Relaxed structures from a DFT study of interstitial H near the interface of amorphous HfO2 on amorphous InGaZn4O7

They can include metastable forms and reference structures, such as a clean host or a free molecule. Learned potentials proposed many of the starting structures, and made any amorphous part.

A periodic cell (Ga11HHf40In11O157Zn44, charge +1), relaxed in r2SCAN:
264
Lattice="11 0 0 0 11 0 0 0 26.5684" pbc="T T T"
O 4.384 8.624 0.063
O 2.958 6.456 0.638
O 10.922 7.078 0.578
In 1.497 2.538 0.837
O 6.765 8.953 0.927
O 9.728 9.492 0.948
Zn 7.325 7.102 1.153
O 1.924 9.999 1.248
Zn 0.157 10.794 1.2
O 6.175 5.539 1.318
Zn 5.904 1.808 1.439
Zn 2.891 8.364 1.421
O 1.295 4.489 1.452
O 5.218 10.978 1.518
In 7.973 10.502 1.623
O 10.865 1.586 2.048
Zn 4.424 5.999 1.97
Zn 3.359 0.076 2.097
Zn 10.152 7.903 2.217
O 7.797 1.449 2.313
O 2.633 1.855 2.461
Zn 5.538 9.14 2.542
O 5.387 3.255 2.576
O 8.9 4.129 2.692
Zn 6.925 4.364 2.711
Ga 9.293 2.365 2.798
O 8.407 7.257 2.807
O 4.221 7.803 2.844
Zn 1.459 5.187 3.205
O 3.443 5.426 3.601
O 7.043 9.958 3.598
Zn 0.989 1.857 3.725
In 3.732 3.222 3.744
O 0.11 6.522 3.65
O 10.275 9.193 3.921
O 3.986 10.576 3.962
In 9.033 5.717 4.142
Zn 5.778 0.254 4.377
O 1.715 3.542 4.425
O 9.957 1.884 4.533
O 2.192 8.371 4.545
Zn 8.217 8.729 4.518
O 7.082 4.886 4.63
Ga 3.606 7.044 4.608
Zn 10.153 10.952 4.749
Ga 0.41 7.964 4.776
O 5.022 2.068 5.031
O 1.285 0.315 5.084
Ga 2.752 10.043 5.155
Zn 6.367 3.366 5.488
O 8.276 7.205 5.687
O 5.06 7.402 5.678
Zn 1.053 4.707 5.913
O 10.055 4.973 5.868
Zn 9.568 3.081 6.121
Zn 6.521 6.153 6.103
O 8.886 10.374 6.103
O 2.397 6.113 6.242
O 6.009 10.855 6.371
Ga 1.19 1.368 6.64
O 0.102 7.942 6.58
O 7.772 2.424 6.729
Zn 5.37 8.991 6.737
Zn 4.683 1.312 6.774
Ga 7.691 0.506 6.934
O 0.478 3.018 6.921
O 5.349 4.516 6.877
O 3.306 9.508 6.868
In 9.469 6.586 7.339
O 2.858 1.143 7.395
Zn 10.216 9.576 7.381
Zn 3.709 5.31 7.481
Zn 1.995 7.678 7.551
O 0.08 0.333 7.691
O 7.631 5.533 7.97
O 6.353 8.351 8.337
In 6.584 3.666 8.421
O 5.237 2.03 8.503
Ga 2.677 10.476 8.459
O 7.704 0.28 8.746
Zn 0.653 3.9 8.72
O 10.698 5.584 8.732
O 3.491 6.917 8.835
O 9.41 8.4 8.753
O 1.452 9.121 8.816
O 2.616 4.166 8.879
Zn 3.322 2.375 9.209
Ga 0.242 0.944 9.435
Zn 4.644 8.372 9.441
Zn 5.754 0.559 9.629
In 6.745 6.473 9.605
O 4.204 10.265 9.587
O 2.046 0.794 9.823
O 10.685 2.616 9.814
In 7.717 9.358 9.797
O 5.351 4.91 10.025
In 10.959 8.961 10.317
Zn 8.278 1.369 10.423
O 7.374 3.134 10.405
In 3.296 5.528 10.445
O 10.108 10.896 10.38
Ga 10.294 5.931 10.467
O 6.063 8.016 10.849
O 8.441 6.136 10.875
O 4.081 2.111 11.037
O 6.914 -0.001 11.096
O 0.559 7.124 11.062
Zn 5.58 3.371 11.363
In 3.331 0.001 11.524
O 8.95 8.883 11.5
Zn 8.425 4.282 11.631
O 10.425 4.566 11.724
Zn 10.78 2.642 11.774
O 1.587 9.81 11.917
O 2.296 4.608 12.074
O 3.721 6.907 12.087
Zn 2.078 7.971 12.164
Zn 9.419 10.645 12.245
O 9.09 1.617 12.289
Zn 2.752 2.681 12.398
Zn 8.305 7.4 12.54
Ga 5.176 7.966 12.562
O 4.713 9.754 12.58
Zn 6.38 10.795 12.943
O 1.024 1.834 12.98
Zn 0.579 5.459 13.063
O 5.147 4.026 13.164
O 6.551 7.045 13.413
O 3.718 0.956 13.459
O 8.185 4.121 13.558
Zn 3.49 5.135 13.613
Zn 1.048 10.885 13.69
O 6.543 1.628 13.782
O 1.396 7.132 13.765
Ga 8.272 2.287 13.856
O 9.553 6.68 13.87
O 10.213 9.993 13.88
Zn 6.484 5.104 13.968
Zn 10.749 8.14 14.311
O 7.159 9.604 14.291
O 2.96 3.226 14.394
O 10.943 4.285 14.634
Zn 4.083 10.28 14.597
Hf 4.81 2.249 14.68
O 4.522 8.228 14.726
O 2.184 9.751 14.881
Hf 1.146 2.71 14.99
O 9.312 1.538 15.177
Hf 9.281 5.27 15.321
O 3.11 5.774 15.44
Hf 2.582 7.731 15.402
Hf 8.743 10.341 15.374
Hf 6.51 7.858 15.524
O 0.978 0.884 15.634
O 7.261 5.907 15.604
O 4.768 0.698 16.022
O 5.112 3.782 16.042
O 0.643 7.957 16.139
O 8.468 8.355 16.111
O 8.2 3.775 16.228
O 7.538 0.473 16.558
O 10.242 10.01 16.634
O 1.858 3.316 16.818
Hf 1.31 10.276 16.862
O 5.377 6.564 17.019
O 5.879 9.101 17.03
Hf 3.399 4.652 17.122
O 9.81 6.024 17.11
Hf 8.742 2.083 17.209
O 2.899 8.761 17.184
Hf 6.604 4.723 17.366
Hf 10.097 8.028 17.446
Hf 5.838 0.069 17.671
O 1.953 0.662 18.125
O 10.264 3.513 18.063
Hf 4.468 7.925 18.187
O 10.155 1.032 18.292
O 7.251 2.859 18.327
O 2.984 6.225 18.354
Hf 0.921 2.288 18.51
O 4.896 4.272 18.504
O 0.358 9.355 18.627
O 7.689 5.838 18.751
O 8.765 8.652 18.926
O 7.479 0.259 19.024
O 4.686 9.885 18.977
O 5.096 1.484 19.218
O 2.317 3.784 19.23
Hf 9.583 5.107 19.172
O 0.279 6.788 19.303
Hf 9.357 10.606 19.546
O 5.612 7.412 19.847
Hf 4.192 3.216 20.077
Hf 1.84 5.643 20.097
Hf 7.207 1.982 20.303
Hf 7.655 7.639 20.256
O 8.648 3.63 20.378
Hf 1.063 8.742 20.362
O 0.62 1.981 20.515
Hf 4.354 10.963 20.585
O 2.731 7.53 20.687
O 8.981 1.112 20.842
O 10.938 4.654 20.75
O 2.405 10.247 20.765
O 8.973 6.376 20.936
O 10.884 10.331 21.017
O 5.904 3.418 21.104
O 3.328 1.662 21.179
O 3.548 4.932 21.243
O 8.384 9.507 21.308
O 6.164 0.52 21.441
Hf 10.006 2.734 21.562
Hf 4.689 7.375 21.691
Hf 1.57 0.753 21.884
O 4.763 9.426 21.892
O 10.982 7.91 22
O 6.752 7.951 22.152
O 1.404 5.861 22.353
Hf 10.205 5.88 22.46
O 7.853 2.532 22.68
O 5.724 5.89 22.684
Hf 6.654 10.015 22.679
Hf 9.921 9.861 22.798
O 1.688 3.074 22.894
O 10.808 1.128 22.963
Hf 6.529 4.061 22.961
Hf 2.877 4.535 23.142
O 10.293 3.917 23.222
O 1.239 9.689 23.234
O 8.28 5.486 23.441
O 3.594 7.454 23.415
Hf 1.552 7.658 23.462
O 4.62 3.45 23.616
O 8.316 10.884 23.553
O 2.429 0.841 23.811
O 8.936 8.246 23.794
Hf 7.12 7.075 24.086
O 5.741 0.599 24.25
Hf 0.487 2.45 24.509
O 10.961 6.739 24.499
O 6.164 8.915 24.494
Hf 7.729 1.498 24.635
Hf 4.081 1.856 24.849
O 2.46 5.677 24.801
Zn 9.123 4.133 24.903
O 7.186 3.577 24.974
O 10.52 9.979 25.003
O 9.534 2.033 25.149
Hf 1.876 10.415 25.186
O 5.621 6.132 25.27
O 2.011 8.363 25.344
H 10.062 10.751 25.376
O 2.385 2.925 25.51
Hf 3.915 7.133 25.462
O 10.971 4.112 25.731
Hf 9.82 8.052 25.696
O 3.704 0.043 25.828
O 8.193 7 25.941
O 0.82 0.921 26.103
Hf 5.608 10.173 26.06
O 7.346 0.345 26.304
Zn 5.92 4.396 26.276
O 5.11 2.601 26.378
Hf 1.097 5.658 26.383

A periodic cell (Ga11HHf40In11O157Zn44, charge +1), relaxed in r2SCAN:
264
Lattice="11 0 0 0 11 0 0 0 26.5684" pbc="T T T"
O 4.362 8.64 0.04
O 2.95 6.466 0.624
O 10.96 7.107 0.575
In 1.486 2.535 0.853
O 6.692 8.965 1.004
O 9.679 9.496 0.959
Zn 0.1 10.81 1.066
Zn 7.329 7.124 1.15
O 6.159 5.567 1.346
O 1.884 10.009 1.285
Zn 2.835 8.368 1.404
O 5.302 0.069 1.457
Zn 5.858 1.919 1.524
O 1.273 4.492 1.451
In 7.941 10.455 1.752
Zn 3.377 0.089 2.003
O 10.866 1.592 2.034
Zn 4.395 6.016 1.97
O 7.808 1.466 2.199
Zn 10.145 7.909 2.205
O 2.66 1.861 2.456
Zn 5.489 9.139 2.631
O 8.909 4.147 2.698
Zn 6.948 4.445 2.733
Ga 9.29 2.379 2.76
O 5.45 3.28 2.764
O 8.402 7.272 2.811
O 4.167 7.802 2.841
Zn 1.43 5.193 3.198
O 3.413 5.427 3.601
Zn 0.983 1.842 3.703
O 0.102 6.542 3.651
O 7.011 9.974 3.668
In 3.699 3.237 3.776
O 10.251 9.206 3.938
O 4.011 10.534 3.881
In 9.037 5.746 4.154
Zn 5.739 0.284 4.427
O 1.678 3.54 4.415
O 9.926 1.881 4.508
Ga 3.579 7.036 4.621
O 2.18 8.378 4.563
Zn 8.228 8.777 4.607
O 7.109 4.893 4.669
Zn 10.158 10.968 4.75
Ga 0.398 7.981 4.779
O 1.308 0.333 5.074
O 4.959 2.052 5.081
Ga 2.769 10.054 5.113
Zn 6.327 3.365 5.455
O 8.269 7.216 5.71
O 5.052 7.404 5.665
Zn 1.04 4.707 5.913
O 10.05 4.979 5.871
Zn 9.549 3.086 6.096
Zn 6.514 6.156 6.115
O 8.884 10.372 6.105
O 2.393 6.108 6.242
O 6.007 10.851 6.394
Ga 1.19 1.373 6.639
O 0.094 7.936 6.582
O 7.757 2.421 6.717
Zn 5.357 8.983 6.748
Zn 4.676 1.295 6.825
O 3.328 9.559 6.839
Ga 7.69 0.508 6.943
O 0.461 3.016 6.911
O 5.34 4.512 6.873
O 2.843 1.166 7.424
In 9.463 6.582 7.351
Zn 10.223 9.573 7.39
Zn 3.704 5.301 7.488
Zn 1.972 7.656 7.561
O 0.076 0.334 7.683
O 7.627 5.527 7.975
O 6.352 8.34 8.337
In 6.589 3.658 8.408
O 5.24 2.029 8.531
Ga 2.68 10.477 8.454
Zn 0.645 3.889 8.715
O 10.705 5.581 8.729
O 7.711 0.275 8.752
O 3.484 6.916 8.833
O 9.413 8.397 8.758
O 1.452 9.121 8.796
O 2.608 4.162 8.881
Zn 3.312 2.373 9.224
Ga 0.242 0.934 9.434
Zn 4.646 8.365 9.448
In 6.745 6.462 9.614
O 4.205 10.259 9.583
Zn 5.756 0.555 9.651
O 2.043 0.779 9.836
O 10.682 2.606 9.812
In 7.72 9.35 9.802
O 5.347 4.902 10.023
In 10.97 8.957 10.322
Zn 8.287 1.361 10.429
O 7.378 3.126 10.4
In 3.294 5.525 10.446
O 10.111 10.888 10.383
Ga 10.303 5.924 10.467
O 8.449 6.126 10.872
O 6.068 8.01 10.851
O 4.083 2.098 11.043
O 0.576 7.115 11.048
O 6.925 10.99 11.105
Zn 5.584 3.363 11.356
O 8.961 8.874 11.501
In 3.333 10.989 11.529
Zn 8.434 4.267 11.624
O 10.434 4.554 11.717
Zn 10.785 2.628 11.774
O 1.59 9.792 11.91
O 2.301 4.598 12.072
O 3.731 6.9 12.085
Zn 2.084 7.957 12.165
O 9.098 1.602 12.297
Zn 9.426 10.631 12.258
Zn 2.755 2.671 12.397
Zn 8.319 7.391 12.537
Ga 5.183 7.959 12.573
O 4.726 9.749 12.575
O 1.033 1.814 12.971
Zn 6.395 10.783 12.955
Zn 0.586 5.442 13.063
O 5.154 4.013 13.16
O 6.569 7.038 13.408
O 3.727 0.941 13.466
O 8.189 4.102 13.549
Zn 3.496 5.118 13.612
Zn 1.053 10.867 13.69
O 6.552 1.617 13.792
O 1.407 7.113 13.762
Ga 8.283 2.269 13.868
O 9.571 6.659 13.854
O 10.225 9.971 13.891
Zn 6.489 5.096 13.953
Zn 10.759 8.115 14.326
O 7.183 9.6 14.301
O 2.965 3.212 14.385
O 10.948 4.256 14.619
Zn 4.094 10.269 14.6
Hf 4.817 2.239 14.681
O 4.543 8.217 14.711
O 2.196 9.731 14.867
Hf 1.153 2.687 14.984
O 9.326 1.521 15.188
Hf 9.282 5.242 15.295
O 3.124 5.757 15.438
Hf 2.603 7.714 15.392
Hf 8.773 10.31 15.401
Hf 6.538 7.849 15.523
O 0.987 0.859 15.626
O 7.267 5.889 15.591
O 4.785 0.694 16.03
O 5.114 3.773 16.044
O 0.67 7.93 16.141
O 8.495 8.328 16.111
O 8.196 3.75 16.214
O 7.568 0.446 16.585
O 10.274 9.974 16.666
O 1.869 3.295 16.806
Hf 1.333 10.251 16.858
O 5.398 6.568 17.011
O 5.9 9.102 17.026
Hf 3.399 4.641 17.125
O 9.803 5.993 17.074
Hf 8.758 2.074 17.218
O 2.933 8.765 17.158
Hf 6.612 4.715 17.353
Hf 10.147 7.978 17.476
Hf 5.856 0.067 17.675
O 10.277 3.489 18.042
O 1.97 0.65 18.108
Hf 4.49 7.934 18.172
O 10.163 1.01 18.312
O 7.268 2.865 18.332
O 2.983 6.235 18.339
Hf 0.935 2.267 18.498
O 4.907 4.281 18.5
O 0.439 9.293 18.648
O 7.706 5.845 18.739
O 8.79 8.646 18.913
O 4.717 9.89 18.988
O 7.476 0.27 19.059
Hf 9.611 5.098 19.144
O 5.117 1.497 19.236
O 2.327 3.794 19.2
O 0.21 6.694 19.207
Hf 9.342 10.601 19.581
O 5.606 7.383 19.826
Hf 4.192 3.235 20.076
Hf 1.823 5.662 20.061
Hf 7.665 7.594 20.209
Hf 7.222 2.006 20.322
O 8.674 3.626 20.375
Hf 1.115 8.852 20.425
O 0.663 1.977 20.506
Hf 4.4 10.992 20.595
O 10.963 4.638 20.733
O 2.712 7.545 20.677
O 2.44 10.333 20.721
O 8.989 1.133 20.863
O 8.989 6.358 20.926
O 5.902 3.449 21.107
O 10.874 10.365 21.051
O 3.371 1.697 21.21
O 3.519 4.932 21.232
O 8.366 9.483 21.271
O 6.188 0.534 21.508
Hf 10.064 2.75 21.531
Hf 4.681 7.369 21.671
Hf 1.618 0.798 21.931
O 4.81 9.412 21.856
O 10.972 7.952 22.031
O 6.763 7.868 22.112
O 1.383 5.881 22.335
Hf 10.2 5.885 22.46
Hf 6.752 9.913 22.579
O 7.807 2.556 22.66
O 5.645 5.887 22.714
O 1.626 3.074 22.885
Hf 9.994 9.875 22.898
O 10.819 1.133 22.993
Hf 6.448 4.102 22.977
Hf 2.833 4.529 23.126
O 1.408 9.738 23.101
O 10.252 3.937 23.199
O 3.582 7.458 23.388
O 8.239 5.5 23.456
Hf 1.546 7.676 23.45
O 8.312 10.897 23.507
O 4.561 3.451 23.645
O 2.473 0.897 23.84
O 8.87 8.278 23.787
Hf 7.124 7.103 24.125
O 5.761 0.776 24.543
Hf 7.735 1.581 24.459
Hf 0.417 2.482 24.538
O 10.951 6.725 24.475
O 6.167 8.979 24.452
O 2.441 5.69 24.78
Zn 9.066 4.202 24.908
O 10.671 9.778 24.899
Hf 4.049 1.908 24.977
O 7.1 3.591 24.964
Hf 1.813 10.425 25.114
O 9.462 2.142 25.157
O 5.615 6.176 25.293
O 2.053 8.382 25.307
Hf 3.884 7.14 25.439
O 2.307 2.995 25.53
O 10.901 4.167 25.726
Hf 9.879 8.081 25.664
H 8.37 10.557 25.846
O 3.647 0.064 25.893
O 8.179 7.055 25.947
O 0.781 0.943 26.07
Hf 5.559 10.159 26.085
O 7.636 0.092 26.184
Zn 5.888 4.455 26.288
Hf 1.083 5.65 26.374
O 4.975 2.752 26.541

A periodic cell (Ga11HHf40In11O157Zn44, charge +1), relaxed in r2SCAN:
264
Lattice="11 0 0 0 11 0 0 0 26.5684" pbc="T T T"
O 4.396 8.615 0.152
O 10.943 7.202 0.55
O 9.648 9.885 0.603
O 2.948 6.471 0.677
In 1.469 2.547 0.849
O 6.793 8.967 0.942
Zn 7.349 7.105 1.102
Zn 0.303 10.836 1.213
O 6.19 5.548 1.309
Zn 5.823 1.851 1.44
O 1.252 4.509 1.478
Zn 2.895 8.338 1.494
O 5.222 10.991 1.535
O 1.903 9.932 1.609
In 7.834 10.597 1.673
Zn 4.437 5.976 1.989
O 10.86 1.611 2.053
Zn 3.374 0.076 2.18
Zn 10.232 7.676 2.248
O 7.755 1.525 2.368
O 2.627 1.866 2.478
Zn 5.543 9.097 2.535
O 5.352 3.306 2.574
O 8.907 4.152 2.706
Zn 6.926 4.37 2.703
Ga 9.297 2.387 2.818
O 8.439 7.252 2.777
O 4.258 7.765 2.901
Zn 1.483 5.159 3.235
O 3.445 5.412 3.629
O 7.035 9.951 3.616
Zn 0.99 1.855 3.736
O 0.124 6.493 3.684
In 3.73 3.217 3.779
O 10.281 9.174 3.828
O 4.012 10.57 4.017
In 9.008 5.707 4.179
Zn 5.79 0.248 4.41
O 9.966 1.876 4.539
O 1.716 3.529 4.464
Zn 8.244 8.732 4.507
O 7.061 4.892 4.633
Ga 3.617 7.026 4.641
O 2.203 8.355 4.566
Zn 10.175 10.931 4.724
Ga 0.416 7.981 4.764
O 5.04 2.063 5.036
O 1.274 0.294 5.091
Ga 2.751 10.03 5.171
Zn 6.381 3.361 5.498
O 8.279 7.208 5.677
O 5.053 7.382 5.732
Zn 1.048 4.708 5.942
O 10.047 4.967 5.888
Zn 9.577 3.068 6.14
Zn 6.519 6.145 6.132
O 8.901 10.359 6.075
O 2.393 6.109 6.261
O 6.022 10.848 6.392
Ga 1.187 1.365 6.641
O 0.091 7.955 6.56
O 7.78 2.415 6.729
Zn 4.689 1.308 6.779
Zn 5.37 8.988 6.758
Ga 7.713 0.494 6.93
O 0.477 3.014 6.935
O 5.341 4.495 6.884
O 3.305 9.493 6.884
In 9.467 6.596 7.346
O 2.858 1.132 7.383
Zn 10.231 9.581 7.39
Zn 3.712 5.31 7.495
Zn 2.003 7.685 7.551
O 0.059 0.348 7.689
O 7.617 5.544 7.963
In 6.578 3.666 8.431
O 6.357 8.351 8.353
O 5.235 2.023 8.508
Ga 2.676 10.476 8.463
O 7.723 0.275 8.741
Zn 0.649 3.901 8.734
O 10.695 5.585 8.733
O 9.413 8.4 8.749
O 3.49 6.921 8.846
O 1.431 9.131 8.799
O 2.612 4.165 8.885
Zn 3.322 2.376 9.211
Ga 0.236 0.947 9.436
Zn 4.645 8.371 9.463
Zn 5.758 0.552 9.626
In 6.74 6.473 9.616
O 4.2 10.265 9.59
O 2.043 0.798 9.815
O 10.671 2.617 9.816
In 7.722 9.355 9.801
O 5.347 4.907 10.024
In 10.963 8.962 10.325
Zn 8.282 1.371 10.418
O 7.373 3.135 10.404
O 10.109 10.895 10.382
In 3.29 5.53 10.452
Ga 10.293 5.935 10.469
O 8.44 6.136 10.874
O 6.06 8.014 10.864
O 4.078 2.112 11.038
O 0.565 7.123 11.058
O 6.918 10.998 11.089
Zn 5.578 3.369 11.366
In 3.328 0.006 11.525
O 8.954 8.877 11.498
Zn 8.422 4.284 11.635
O 10.422 4.569 11.723
Zn 10.771 2.644 11.777
O 1.586 9.808 11.907
O 2.289 4.609 12.075
O 3.718 6.907 12.091
Zn 2.076 7.972 12.172
Zn 9.413 10.645 12.243
O 9.083 1.616 12.288
Zn 2.745 2.684 12.395
Zn 8.303 7.401 12.546
Ga 5.168 7.967 12.582
O 4.711 9.759 12.577
Zn 6.378 10.796 12.937
O 1.02 1.837 12.97
Zn 0.569 5.46 13.07
O 5.142 4.027 13.162
O 6.551 7.035 13.414
O 3.706 0.958 13.454
O 8.181 4.119 13.558
Zn 3.486 5.138 13.611
Zn 1.045 10.886 13.686
O 6.537 1.629 13.773
O 1.39 7.132 13.769
Ga 8.268 2.287 13.858
O 9.553 6.674 13.873
O 10.212 9.989 13.87
Zn 6.481 5.096 13.974
Zn 10.745 8.138 14.317
O 7.163 9.596 14.27
O 2.953 3.227 14.392
O 10.935 4.282 14.632
Zn 4.077 10.279 14.593
Hf 4.803 2.25 14.673
O 4.518 8.22 14.705
O 2.182 9.742 14.873
Hf 1.141 2.71 14.986
O 9.312 1.535 15.174
Hf 9.281 5.269 15.334
O 3.107 5.773 15.435
Hf 2.577 7.73 15.408
Hf 8.74 10.34 15.359
Hf 6.51 7.851 15.517
O 0.976 0.875 15.605
O 7.264 5.902 15.608
O 4.759 0.698 16.011
O 5.106 3.779 16.034
O 0.641 7.957 16.145
O 8.466 8.354 16.102
O 8.2 3.768 16.227
O 7.528 0.473 16.533
O 10.238 10.014 16.618
O 1.843 3.325 16.814
Hf 1.304 10.284 16.856
O 5.373 6.566 17.007
O 5.871 9.107 16.998
Hf 3.394 4.65 17.115
O 9.814 6.03 17.122
Hf 8.732 2.072 17.212
O 2.897 8.774 17.182
Hf 6.6 4.716 17.367
Hf 10.087 8.04 17.445
Hf 5.839 0.073 17.653
O 1.943 0.693 18.084
O 10.252 3.517 18.061
Hf 4.47 7.926 18.176
O 10.151 1.036 18.293
O 7.243 2.86 18.325
O 2.977 6.229 18.334
Hf 0.911 2.304 18.51
O 4.887 4.266 18.5
O 0.322 9.385 18.631
O 7.681 5.817 18.744
O 8.744 8.655 18.913
O 7.49 0.278 18.997
O 4.73 9.874 18.964
O 5.086 1.485 19.207
O 2.311 3.79 19.237
Hf 9.563 5.103 19.176
O 0.288 6.831 19.329
Hf 9.355 10.6 19.544
O 5.618 7.404 19.827
Hf 4.185 3.221 20.083
Hf 1.843 5.662 20.09
Hf 7.202 1.973 20.3
Hf 7.649 7.665 20.275
O 8.642 3.622 20.38
Hf 1.056 8.756 20.357
O 0.623 1.984 20.516
O 2.386 10.297 20.561
Hf 4.346 10.957 20.553
O 10.935 4.661 20.742
O 2.732 7.559 20.657
O 8.974 1.1 20.848
O 8.973 6.39 20.933
O 10.871 10.329 21.037
O 5.897 3.398 21.107
O 3.328 1.656 21.189
O 3.582 5 21.203
O 8.337 9.504 21.283
O 6.155 0.505 21.428
Hf 10.004 2.72 21.564
Hf 4.678 7.352 21.66
Hf 1.578 0.706 21.832
O 4.697 9.423 21.888
O 10.959 7.969 22.058
O 6.695 7.965 22.151
O 1.402 5.915 22.324
Hf 10.219 5.87 22.445
O 7.856 2.509 22.679
O 5.745 5.864 22.654
Hf 6.582 10.019 22.7
Hf 9.864 9.861 22.806
O 10.833 1.13 22.948
O 1.734 3.239 22.96
Hf 6.54 4.043 22.964
O 1.638 9.716 23.011
Hf 2.955 4.663 23.148
O 10.299 3.915 23.207
O 8.275 5.461 23.441
O 3.579 7.268 23.378
Hf 1.564 7.707 23.43
O 4.623 3.461 23.629
O 8.269 10.852 23.574
O 8.84 8.209 23.726
O 2.347 0.985 23.795
Hf 7.082 7.046 24.067
O 5.714 0.582 24.243
Hf 0.536 2.457 24.485
O 10.979 6.686 24.475
O 6.066 8.879 24.51
Hf 7.748 1.502 24.639
O 10.741 9.67 24.722
Hf 4.051 1.87 24.848
Zn 9.135 4.122 24.893
O 2.467 5.653 24.883
O 7.175 3.563 24.975
Hf 1.826 10.421 25.003
O 9.543 2.067 25.123
O 5.587 6.111 25.259
O 2.123 8.394 25.282
Hf 3.903 7.156 25.49
Hf 9.853 8.023 25.529
O 2.386 2.902 25.586
O 10.988 4.113 25.744
O 3.654 0.007 25.778
O 8.181 6.997 25.898
O 0.824 0.857 26.087
Hf 5.562 10.175 26.051
O 7.294 0.381 26.314
Zn 5.907 4.401 26.26
O 5.084 2.613 26.374
Hf 1.087 5.665 26.4
H 9.525 10.472 26.397
